Relaxed surfaces of BiCo2O6 (P-31m)

Miller indices refer to the conventional cell with roughly a = 4.9 Å, c = 4.6 Å. A slab's termination, or an adsorbate's site, needn't be the most stable one. Unless it was free, the lattice is the bulk crystal's, which may come from another functional.

A (10-11) slab (4 Bi, 8 Co and 24 O atoms, net moment 7.1 μB), relaxed in PBEsol:
36
Lattice="4.869 0 0 2.4345 6.3069 0 0 0 25.9876" pbc="T T F"
O 6.294 6.223 7.268
O 2.933 2.411 7.416
Co 2.493 0.831 7.887
O 3.921 5.614 7.852
Bi 4.778 3.467 8.301
O 0.858 1.444 8.568
Co 2.42 6.155 8.747
O 1.862 4.43 9.126
O 3.338 0.671 9.414
O 4 3.36 10.287
O 3.091 5.931 10.457
Co 2.471 4.264 10.843
O 1.563 2.682 11.126
Bi 2.392 0.611 11.538
O 5.861 4.883 11.709
Co 4.921 3.322 11.928
O 4.297 1.641 12.316
O 3.424 4.252 12.414
O 1.444 0.573 13.574
O 5.441 3.184 13.672
Co 4.817 1.503 14.059
O 6.311 6.249 14.279
Bi 2.477 4.214 14.449
O 3.306 2.143 14.862
Co 2.398 0.561 15.144
O 4.212 5.201 15.53
O 0.869 1.465 15.701
O 6.4 4.154 16.574
O 3.007 0.395 16.862
Co 4.883 4.977 17.241
O 4.011 3.381 17.42
Bi 4.96 1.358 17.686
Co 2.376 3.994 18.1
O 3.383 5.518 18.135
O 1.936 2.414 18.571
O 5.878 4.909 18.72

A (11-22) slab (7 Bi, 14 Co and 42 O atoms, net moment 13 μB), relaxed in PBEsol:
63
Lattice="6.7605 0 0 0 8.4333 0 0 0 25.2442" pbc="T T F"
O 5.689 0 7.166
O 5.3 2.475 7.467
O 5.3 5.959 7.467
O 1.215 2.57 7.607
O 1.215 5.863 7.607
Bi 3.362 0 7.667
Co 6.709 1.433 7.701
Co 6.709 7.001 7.701
O 1.143 0 7.835
O 3.751 4.217 8.768
O 3.486 1.567 9.105
Bi 1.51 4.217 9.123
O 3.486 6.866 9.105
Co 4.874 2.824 9.181
Co 4.874 5.609 9.181
O 6.238 1.589 9.383
O 6.238 6.844 9.383
O 5.998 4.217 9.489
O 1.973 0 10.639
O 1.745 2.637 10.822
O 1.745 5.797 10.822
Co 3.108 1.421 10.919
Co 3.108 7.012 10.919
O 4.456 2.657 10.972
O 4.456 5.776 10.972
Bi 6.498 0 11.069
O 4.234 0 11.264
O 0.24 4.217 12.283
O 6.747 1.638 12.547
O 6.747 6.796 12.547
Co 1.374 2.833 12.622
Bi 4.754 4.217 12.622
Co 1.374 5.601 12.622
O 2.762 1.638 12.697
O 2.762 6.796 12.697
O 2.508 4.217 12.961
O 5.274 0 13.98
Bi 3.01 0 14.175
Co 6.4 1.421 14.326
O 5.053 2.657 14.272
O 5.053 5.776 14.272
Co 6.4 7.012 14.326
O 1.003 2.637 14.423
O 1.003 5.797 14.423
O 0.775 0 14.606
O 3.511 4.217 15.755
O 3.27 1.589 15.861
O 3.27 6.844 15.861
O 6.022 1.567 16.139
Co 4.634 2.824 16.063
Bi 1.238 4.217 16.121
Co 4.634 5.609 16.063
O 6.022 6.866 16.139
O 5.758 4.217 16.476
O 1.605 0 17.41
Co 2.8 1.433 17.543
Co 2.8 7.001 17.543
Bi 6.146 0 17.577
O 1.533 2.57 17.637
O 1.533 5.863 17.637
O 4.208 2.475 17.777
O 4.208 5.959 17.777
O 3.819 0 18.079

A (11-20) slab (5 Bi, 10 Co and 30 O atoms, net moment 10.7 μB), relaxed in PBEsol:
45
Lattice="4.6901 0 0 0 8.4333 0 0 0 26.0437" pbc="T T F"
O 1.537 1.608 7.266
O 1.537 6.826 7.266
O 1.442 4.217 7.484
Bi 0.168 0 8.181
Co 2.284 2.819 8.196
Co 2.284 5.615 8.196
O 3.435 4.217 8.609
O 3.482 1.666 9.062
O 3.482 6.767 9.062
O 1.435 2.689 9.73
O 1.435 5.744 9.73
O 1.396 0 9.913
Co 2.422 1.408 10.578
Bi 4.595 4.217 10.606
Co 2.422 7.025 10.578
O 3.425 0 11.132
O 3.442 2.568 11.563
O 3.442 5.866 11.563
O 1.375 1.569 12.071
O 1.375 6.865 12.071
O 1.358 4.217 12.388
Bi 0 0 13.022
Co 2.345 2.798 13.022
Co 2.345 5.636 13.022
O 3.332 4.217 13.656
O 3.315 1.569 13.973
O 3.315 6.865 13.973
O 1.248 2.568 14.48
O 1.248 5.866 14.48
O 1.266 0 14.912
Bi 0.096 4.217 15.438
Co 2.268 1.408 15.466
Co 2.268 7.025 15.466
O 3.294 0 16.131
O 3.255 2.689 16.313
O 3.255 5.744 16.313
O 1.208 1.666 16.982
O 1.208 6.767 16.982
O 1.255 4.217 17.435
Co 2.406 2.819 17.848
Co 2.406 5.615 17.848
Bi 4.522 0 17.863
O 3.248 4.217 18.56
O 3.153 1.608 18.778
O 3.153 6.826 18.778

A (0001) slab (6 Bi, 12 Co and 36 O atoms, net moment 10.3 μB), relaxed in PBEsol:
54
Lattice="4.869 0 0 0 8.4333 0 0 0 28.5303" pbc="T T F"
Bi 4.837 0 7.571
O 1.855 0 8.524
O 3.921 1.641 8.503
O 3.921 6.793 8.503
O 1.498 2.582 8.61
O 4.331 4.217 8.62
O 1.498 5.851 8.61
Co 2.413 1.444 9.61
Co 0.025 2.845 9.576
Co 0.025 5.588 9.576
Co 2.413 6.989 9.61
O 3.112 0 10.536
O 0.896 1.553 10.611
O 3.352 2.617 10.619
O 0.585 4.217 10.645
O 3.352 5.816 10.619
O 0.896 6.88 10.611
Bi 4.849 0 11.947
Bi 2.457 4.217 11.917
O 1.865 0 13.213
O 3.94 1.621 13.233
O 3.94 6.812 13.233
O 1.517 2.641 13.262
O 4.266 4.217 13.272
O 1.517 5.792 13.262
Co 2.435 1.406 14.256
Co 4.868 2.811 14.274
Co 4.868 5.622 14.274
Co 2.435 7.027 14.256
O 3.038 0 15.258
O 0.917 1.575 15.269
O 3.363 2.595 15.297
O 0.569 4.217 15.317
O 3.363 5.838 15.297
O 0.917 6.858 15.269
Bi 4.846 0 16.613
Bi 2.454 4.217 16.584
O 1.85 0 17.885
O 3.952 1.6 17.911
O 1.539 2.664 17.919
O 1.539 5.77 17.919
O 3.952 6.834 17.911
O 4.191 4.217 17.994
Co 0.021 2.772 18.921
Co 0.021 5.661 18.921
Co 2.409 1.372 18.955
Co 2.409 7.062 18.955
O 2.973 0 19.911
O 0.936 1.634 19.92
O 0.936 6.799 19.92
O 3.382 2.576 20.028
O 0.58 4.217 20.006
O 3.382 5.857 20.028
Bi 2.467 4.217 20.96

A (11-23) slab (8 Bi, 16 Co and 48 O atoms, net moment 14.2 μB), relaxed in PBEsol with the first 27 atoms held:
72
Lattice="8.4333 0 0 4.2166 8.6797 0 0 0 24.9838" pbc="T T F"
Co 1.406 1.753 10.818
Co 7.028 1.753 10.818
O 2.618 3.08 11.176
O 5.815 3.08 11.176
O 8.433 2.799 11.357
Bi 8.433 5.069 11.476
O 8.433 7.338 11.594
O 5.815 7.057 11.775
O 11.051 7.057 11.775
Co 7.028 8.384 12.133
Co 9.839 8.384 12.133
O 1.598 1.032 12.492
O 6.835 1.032 12.492
O 4.217 0.75 12.672
Bi 4.217 3.02 12.791
O 4.217 5.29 12.91
O 6.835 5.009 13.09
O 10.032 5.009 13.09
Co 5.622 6.336 13.449
Co 11.244 6.336 13.449
O 6.835 7.663 13.807
O 10.032 7.663 13.807
O 4.217 7.382 13.988
Bi 8.433 0.972 14.107
O 8.433 3.241 14.225
O 2.618 2.96 14.406
O 5.815 2.96 14.406
O 6.291 1.477 5.767
O 5.359 0.766 6.096
O 8.429 4.903 7.629
Bi 8.43 2.784 7.74
O 2.512 4.552 7.852
O 5.915 4.554 7.853
Co 6.958 5.901 8.297
Co 9.903 5.9 8.297
O 8.431 7.023 8.521
O 5.832 7.169 8.476
O 11.03 7.167 8.48
O 4.216 2.82 8.892
Bi 4.221 0.504 9.016
O 1.603 2.459 9.091
O 6.831 2.461 9.089
Co 2.833 3.828 9.489
Co 5.598 3.829 9.49
O 10.027 5.148 9.885
O 6.835 5.15 9.886
O 4.215 4.867 10.03
Bi 4.216 7.144 10.08
O 8.433 0.72 10.197
O 2.632 0.417 10.436
O 5.802 0.417 10.435
Co 7.049 4.277 14.793
Co 9.829 4.268 14.796
O 5.808 5.64 15.157
O 11.069 5.628 15.158
O 8.43 5.322 15.349
Bi 8.398 7.585 15.443
O 1.584 0.929 15.809
O 4.221 1.178 15.754
O 6.866 1.005 15.874
Co 2.776 2.291 16.142
Co 5.622 2.313 16.052
O 6.766 3.594 16.433
O 10.046 3.593 16.424
Bi 4.226 5.495 16.541
O 4.225 3.36 16.657
O 9.949 7.552 17.146
O 6.795 7.532 17.185
Co 11.196 8.624 17.209
Co 1.695 0.229 17.436
O 2.556 1.617 17.837
O 0.054 0.075 17.955

A (21-31) slab (7 Bi, 14 Co and 42 O atoms, net moment 14.7 μB), relaxed in PBEsol:
63
Lattice="6.7605 0 0 2.0062 9.4389 0 0 0 25.5115" pbc="T T F"
O 6.584 3.933 7.362
O 5.096 1.918 7.923
Co 6.827 2.41 8.107
O 5.513 9.257 8.109
O 0.149 0.549 8.254
O 1.833 2.467 8.308
Bi 7.002 5.915 8.322
Co 5.095 0.26 8.516
O 3.475 6.901 8.639
O 7.561 7.995 9.183
O 1.812 5.004 9.422
Co 3.621 5.452 9.532
Bi 3.776 8.997 9.607
O 6.868 2.908 9.792
O 3.696 3.662 9.83
O 5.474 5.531 9.771
Co 1.924 3.191 9.952
O 4.948 0.619 10.226
O 2.263 1.577 10.742
O 5.386 8.046 10.94
Co 7.194 8.407 10.941
O 3.625 6.08 11.179
Bi 5.172 2.668 11.347
O 2.23 8.591 11.301
O 7.199 6.648 11.448
Co 5.417 6.296 11.492
O 1.713 3.653 11.725
O 5.697 4.64 12.268
O 6.851 1.657 12.496
Co 1.883 2.012 12.514
O 7.111 9.168 12.61
Bi 2.006 5.671 12.756
O 3.662 2.174 12.901
O 1.915 0.247 13.016
Co 2.129 9.331 12.997
O 5.076 6.703 13.243
O 2.299 7.689 13.786
Co 5.356 5.047 14.019
O 3.574 4.695 14.064
O 1.782 2.752 14.211
Bi 5.601 8.675 14.164
O 7.148 5.263 14.332
Co 3.579 2.936 14.571
O 5.387 3.297 14.572
O 6.504 0.327 14.77
O 3.818 1.285 15.285
Co 2.088 8.152 15.56
O 5.299 5.812 15.74
O 7.077 7.681 15.681
O 3.905 8.435 15.72
Bi 6.997 2.346 15.905
Co 7.152 5.891 15.979
O 2.201 6.339 16.09
O 3.212 3.348 16.329
O 7.298 4.442 16.872
Co 3.672 1.644 16.995
Bi 3.771 5.428 17.19
O 2.18 8.876 17.203
O 1.858 1.355 17.257
O 5.26 2.086 17.402
Co 3.946 8.933 17.405
O 5.677 9.425 17.588
O 4.189 7.41 18.149

A (2-1-12) slab (7 Bi, 14 Co and 42 O atoms, net moment 12.8 μB), relaxed in PBEsol:
63
Lattice="6.7605 0 0 0 8.4333 0 0 0 26.8779" pbc="T T F"
O 6.305 0 7.315
O 1.543 1.633 8.057
O 1.543 6.8 8.057
Bi 3.127 0 8.436
Co 6.664 1.328 8.448
Co 6.664 7.105 8.448
O 4.854 1.625 8.597
O 4.854 6.808 8.597
O 4.522 4.217 8.911
O 0.119 0 9.57
O 6.63 2.68 9.713
O 6.63 5.754 9.713
Co 4.833 2.847 9.983
Co 4.833 5.586 9.983
Bi 1.465 4.217 10.144
O 3.046 2.588 10.325
O 3.046 5.845 10.325
O 2.806 0 10.543
O 5.083 4.217 11.181
O 4.903 1.588 11.368
O 4.903 6.845 11.368
Co 3.117 1.416 11.713
Co 3.117 7.017 11.713
Bi 6.415 0 11.888
O 1.32 1.593 12.065
O 1.32 6.84 12.065
O 1.082 4.217 12.273
O 3.45 0 12.828
O 3.169 2.601 13.104
O 3.169 5.832 13.104
Co 1.374 2.787 13.439
Bi 4.754 4.217 13.439
Co 1.374 5.647 13.439
O 6.34 2.601 13.774
O 6.34 5.832 13.774
O 6.059 0 14.05
O 1.666 4.217 14.605
O 1.428 1.593 14.813
O 1.428 6.84 14.813
Bi 3.094 0 14.99
Co 6.392 1.416 15.165
Co 6.392 7.017 15.165
O 4.605 1.588 15.51
O 4.605 6.845 15.51
O 4.425 4.217 15.697
O 6.703 0 16.335
O 6.463 2.588 16.553
O 6.463 5.845 16.553
Bi 1.283 4.217 16.734
Co 4.675 2.847 16.895
Co 4.675 5.586 16.895
O 2.879 2.68 17.165
O 2.879 5.754 17.165
O 2.629 0 17.308
O 4.986 4.217 17.966
O 4.654 1.625 18.281
O 4.654 6.808 18.281
Bi 6.381 0 18.442
Co 2.845 1.328 18.43
Co 2.845 7.105 18.43
O 1.205 1.633 18.821
O 1.205 6.8 18.821
O 3.203 0 19.563

A (21-32) slab (8 Bi, 16 Co and 48 O atoms, net moment 15.7 μB), relaxed in PBEsol with the first 27 atoms held:
72
Lattice="6.7605 0 0 -0.2529 10.8056 0 0 0 24.9322" pbc="T T F"
O 4.839 10.138 10.62
Co -0.126 9.791 10.745
O 6.351 7.98 10.758
O 1.669 9.744 11.111
Bi 1.753 2.235 11.184
O 1.585 5.531 11.257
Co 3.38 5.485 11.624
O 3.663 7.296 11.611
O 5.176 5.137 11.749
O 3.338 3.679 11.938
O 4.851 1.521 12.076
Co 5.134 3.332 12.063
O 0.169 3.286 12.43
Bi 0 6.582 12.503
O -0.169 9.878 12.576
O 2.163 0.837 12.929
Co 1.627 9.832 12.942
O 3.422 9.484 13.067
O 1.585 8.026 13.256
O 3.097 5.868 13.394
Co 3.38 7.679 13.381
O 5.176 7.632 13.748
Bi 5.26 0.123 13.821
O 5.091 3.419 13.894
O 0.409 5.184 14.247
Co 0.126 3.373 14.26
O 1.922 3.026 14.385
O 6.678 3.25 7.254
Bi 6.446 10.8 7.464
O 3.36 2.771 7.678
Co 1.56 3.255 7.728
O 1.952 4.95 7.655
O 1.55 1.315 7.766
O 3.021 10.11 7.972
Co 3.33 1.006 8.17
O 5.185 1.083 8.447
O 4.98 7.716 8.478
Bi 5.023 4.213 8.557
O 0.22 9.412 8.943
O 1.611 7.234 8.98
Co -0.172 7.561 9.063
O 6.578 5.747 9.233
O 1.372 3.617 9.438
Co 1.648 5.437 9.372
O 3.434 5.413 9.777
Bi 3.307 8.663 9.754
O 3.339 1.174 9.925
O 5.411 2.967 10.248
Co 5.127 1.129 10.323
O 0.166 0.79 10.384
O 0.081 1.58 14.603
Co 1.864 1.244 14.729
O 1.329 10.199 14.747
O 3.687 1.185 15.023
O 3.314 7.748 15.208
Bi 3.447 4.506 15.266
O 5.366 9.528 15.536
Co 5.104 7.708 15.648
O 0.127 7.404 15.817
Co 0.173 5.536 15.945
O 6.615 3.816 15.991
O 5.123 5.897 15.998
O 1.819 5.556 16.436
Bi 1.728 8.941 16.443
O 1.916 1.247 16.517
Co 3.694 1.331 16.781
O 3.834 3.018 16.917
O 5.414 0.932 17.092
Co 5.167 9.942 17.235
O 4.705 8.202 17.323
O 3.351 10.356 17.325
O 0.016 9.811 17.738

A (10-10) slab (6 Bi, 12 Co and 36 O atoms, net moment 11.5 μB), relaxed in PBEsol:
54
Lattice="4.869 0 0 0 9.3802 0 0 0 27.1099" pbc="T T F"
O 1.896 1.336 7.274
O 2.973 8.044 7.274
Bi 0 0 7.35
Co 2.326 2.204 8.685
Co 2.543 7.176 8.685
O 3.976 1.259 8.786
O 0.941 3.256 8.815
O 3.928 6.124 8.815
O 0.893 8.121 8.786
O 3.325 3.315 9.738
O 1.544 6.065 9.738
O 1.485 1.283 9.918
O 3.384 8.097 9.918
Co 4.849 2.345 10.016
Co 0.02 7.035 10.016
O 4.239 1.34 11.448
O 0.562 3.364 11.423
Bi 2.434 4.69 11.381
O 4.307 6.016 11.423
O 0.63 8.04 11.448
Bi 2.434 0 11.591
Co 4.856 2.347 12.838
Co 0.013 7.033 12.838
O 3.351 3.364 13.03
O 1.518 6.016 13.03
O 1.491 1.318 13.079
O 3.378 8.062 13.079
O 0.944 3.372 14.031
O 3.925 6.008 14.031
O 3.952 1.326 14.08
O 0.917 8.054 14.08
Co 2.447 2.343 14.272
Co 2.422 7.037 14.272
Bi 0 4.69 15.519
Bi 0 0 15.729
O 1.873 1.326 15.687
O 3.064 3.35 15.662
O 1.805 6.03 15.662
O 2.996 8.055 15.687
Co 2.454 2.345 17.094
Co 2.415 7.035 17.094
O 0.949 3.407 17.192
O 3.92 5.973 17.192
O 3.978 1.375 17.372
O 0.891 8.005 17.372
O 1.494 1.434 18.295
O 3.328 3.431 18.324
O 1.541 5.949 18.324
O 3.375 7.946 18.295
Co 0.108 2.486 18.425
Co 4.761 6.894 18.425
O 0.538 3.354 19.836
Bi 2.434 4.69 19.76
O 4.331 6.026 19.836

A (21-32) slab (8 Bi, 16 Co and 48 O atoms, net moment 12.1 μB), relaxed in PBEsol:
72
Lattice="6.7605 0 0 -0.2529 10.8056 0 0 0 24.8161" pbc="T T F"
O 6.209 10.74 6.51
O 6.432 7.977 7.218
Co 0.054 9.56 7.399
O 1.723 9.78 7.673
O 1.682 5.436 7.799
Bi 1.685 2.232 7.994
O 3.683 7.157 8.196
O 5.125 5.014 8.255
Co 3.316 5.464 8.297
O 3.307 3.545 8.366
O 4.997 1.565 8.601
Co 5.085 3.269 8.786
O 0.185 3.321 9.042
Bi 0.062 6.464 9.047
O -0.117 9.94 9.098
O 2.247 0.888 9.516
Co 1.712 9.83 9.493
O 3.481 9.463 9.57
O 1.613 8.017 9.778
Co 3.43 7.66 9.898
O 3.129 5.843 9.999
O 5.226 7.607 10.303
Bi 5.223 0.201 10.377
O 5.098 3.439 10.533
Co 0.122 3.38 10.927
O 0.424 5.188 10.884
O 1.92 3.037 11.008
O 0.095 1.554 11.171
Co 1.887 1.226 11.315
O 1.393 10.208 11.258
O 3.685 1.198 11.678
O 3.358 7.744 11.748
Bi 3.446 4.487 11.897
Co 5.151 7.715 12.141
O 5.409 9.53 12.134
O 0.176 7.361 12.302
O 5.084 5.926 12.514
O 6.612 3.757 12.682
Co 0.109 5.572 12.675
Bi 1.814 8.799 12.92
O 1.828 1.283 13.138
O 1.902 5.543 13.068
Co 3.626 1.255 13.501
O 5.418 0.927 13.645
O 3.867 3.079 13.558
O 3.34 10.25 13.808
O 4.836 8.099 13.932
Co 5.138 9.906 13.889
O 0.162 9.848 14.283
Bi 0.29 2.28 14.439
O 0.034 5.679 14.513
O 2.131 7.444 14.817
Co 1.83 5.627 14.918
O 3.647 5.27 15.038
O 1.779 3.824 15.247
O 3.266 1.593 15.3
Co 3.548 3.456 15.323
O 5.377 3.346 15.718
Bi 5.198 6.823 15.769
O 5.075 9.966 15.775
Co 0.175 10.018 16.03
O 0.516 0.916 16.215
O 1.953 9.742 16.45
Co 1.944 7.823 16.519
O 1.577 6.13 16.62
O 0.135 8.273 16.561
Bi 3.828 0.249 16.822
O 3.578 7.851 17.017
O 3.537 3.507 17.144
Co 5.206 3.727 17.417
O 5.589 5.31 17.598
O 5.811 2.547 18.306

A (21-30) slab (7 Bi, 14 Co and 42 O atoms, net moment 17.4 μB), relaxed in PBEsol with the first 23 atoms held:
63
Lattice="4.6901 0 0 0 12.8821 0 0 0 26.0016" pbc="T T F"
Bi 0 9.201 11.022
O 1.326 4.95 11.24
O 1.326 2.315 11.407
Co 2.345 6.441 11.553
O 3.364 10.946 11.626
O 1.326 12.058 12.011
Co 2.345 3.681 12.084
O 3.364 7.806 12.23
O 3.364 5.172 12.397
Bi 0 0.92 12.615
O 1.326 9.55 12.834
O 1.326 6.916 13.001
Co 2.345 11.042 13.147
O 3.364 2.664 13.22
O 1.326 3.777 13.605
Co 2.345 8.281 13.678
O 3.364 12.407 13.824
O 3.364 9.773 13.99
Bi 0 5.521 14.209
O 1.326 1.269 14.428
O 1.326 11.517 14.595
Co 2.345 2.76 14.74
O 3.364 7.265 14.813
O 1.822 11.062 7.146
O 1.501 8.593 7.917
Bi 4.625 0.056 8.049
O 1.554 5.987 8.211
Co 2.352 10.089 8.37
O 3.445 1.714 8.457
O 1.3 2.826 8.831
Co 2.281 7.342 8.92
O 3.458 8.798 9.102
O 3.504 11.446 9.095
Bi 0.161 4.559 9.478
O 1.346 0.333 9.614
O 1.391 10.57 9.822
Co 2.345 1.888 9.892
O 3.401 6.378 10.027
O 1.341 7.479 10.436
Co 2.372 11.959 10.511
O 3.349 3.23 10.606
O 3.346 0.587 10.819
O 1.383 8.412 15.26
Co 2.32 12.879 15.271
O 3.383 4.099 15.401
O 3.375 1.488 15.615
Bi 0.029 10.091 15.736
O 1.335 5.852 16.088
O 1.275 3.263 16.19
Co 2.41 7.324 16.401
O 3.293 11.818 16.393
O 1.265 0.122 16.794
Co 2.431 4.575 16.824
O 3.569 8.643 17.051
O 3.317 6.055 17.222
Bi 4.521 1.868 17.367
O 1.099 10.632 17.727
O 1.477 7.883 17.886
Co 2.364 12.014 17.899
O 3.161 3.577 18.002
Co 2.318 9.363 18.119
O 3.134 0.461 18.601
O 3.174 10.685 18.829

A (11-21) slab (5 Bi, 10 Co and 30 O atoms, net moment 10.4 μB), relaxed in PBEsol with the first 16 atoms held:
45
Lattice="6.7605 0 0 1.5004 6.5919 0 0 0 24.5331" pbc="T T F"
O 6.592 5.26 10.418
O 0.169 0.134 10.524
Co 5.134 0.5 10.471
Co 1.627 4.895 10.471
O 5.416 2.277 10.821
O 3.422 4.776 10.821
Bi 1.753 1.399 11.551
O 4.851 0.521 12.282
O 1.585 4.614 12.282
Co 5.134 2.298 12.632
O 3.338 2.664 12.579
Co 3.38 4.495 12.632
O 5.176 4.13 12.685
O 6.929 2.18 12.982
O 3.663 6.272 12.982
Bi 6.76 5.395 13.712
Bi 8.183 6.529 7.451
O 6.727 3.376 7.795
O 4.785 5.81 7.795
O 1.525 1.217 8.01
O 3.352 2.675 8.162
Co 3.339 0.851 8.335
Co 1.57 3.067 8.335
O 5.201 0.856 8.622
O 1.989 4.881 8.622
Bi 5.057 4.035 9.268
O 3.347 0.634 10.087
O 1.361 3.123 10.087
O 5.068 2.025 14.449
O 3.099 4.492 14.449
O 0.061 0.049 14.791
Co 6.858 1.872 14.831
Co 3.348 6.272 14.831
O 1.897 1.513 14.897
O 7.172 3.673 15.105
O 5.173 6.178 15.105
Bi 3.481 2.778 16
O 6.54 2.005 16.585
O 3.407 5.932 16.585
Co 6.942 3.727 16.855
Co 5.175 5.942 16.855
O 5.103 4.072 17.001
O 6.898 5.504 17.092
O 3.835 0.976 17.326
O 1.803 3.522 17.326

A (11-23) slab (8 Bi, 16 Co and 48 O atoms, net moment 14.6 μB), relaxed in PBEsol:
72
Lattice="8.4333 0 0 4.2166 8.6797 0 0 0 24.9838" pbc="T T F"
O 8.185 0.682 7.083
O 5.421 0.365 7.415
Co 11.145 8.433 7.617
O 8.397 5.048 7.793
O 6.185 7.247 7.786
O 6.57 8.478 7.75
Bi 8.58 2.724 7.98
O 2.41 4.446 8.172
O 5.799 4.731 8.157
Co 9.828 5.811 8.645
Co 7.048 5.929 8.556
O 11.133 7.062 8.616
O 4.248 2.845 9.104
O 8.479 6.997 9.101
Bi 4.144 0.548 9.297
O 6.93 2.581 9.331
O 1.693 2.315 9.416
Co 5.605 3.911 9.725
Co 2.832 3.761 9.792
O 6.789 5.276 10.192
O 9.974 5.028 10.254
O 4.18 4.833 10.371
O 8.416 0.705 10.524
O 5.816 0.415 10.697
Bi 4.281 7.123 10.7
O 2.499 0.231 10.822
Co 7.04 1.8 11.046
Co 1.413 1.68 11.137
O 2.713 2.938 11.447
O 5.826 3.108 11.376
O 8.462 2.79 11.622
Bi 8.363 5.045 11.932
O 11.122 7.102 12.125
O 8.446 7.313 12.052
O 5.822 6.979 12.261
Co 9.844 8.433 12.437
Co 7.023 8.335 12.546
O 6.828 1.11 12.723
O 4.204 0.776 12.932
O 1.528 0.987 12.859
Bi 4.287 3.044 13.052
O 4.188 5.298 13.362
O 9.937 5.151 13.537
O 6.824 4.98 13.608
Co 11.237 6.409 13.847
Co 5.61 6.289 13.938
O 10.151 7.858 14.162
Bi 8.369 0.966 14.284
O 6.834 7.674 14.287
O 4.233 7.384 14.46
O 8.47 3.255 14.613
O 2.676 3.061 14.73
O 5.861 2.813 14.792
Co 9.818 4.328 15.192
Co 7.045 4.178 15.259
O 10.957 5.774 15.568
O 5.72 5.508 15.653
Bi 8.506 7.54 15.687
O 4.171 1.092 15.883
O 8.402 5.244 15.88
Co 2.822 2.278 16.339
O 1.517 1.027 16.368
Co 5.602 2.159 16.428
O 6.851 3.358 16.827
O 1.807 3.643 16.812
Bi 4.07 5.364 17.003
O 6.464 0.842 17.198
O 4.253 3.041 17.19
O 10.297 8.291 17.233
Co 5.722 8.335 17.366
O 7.229 7.724 17.569
O 4.465 7.406 17.901
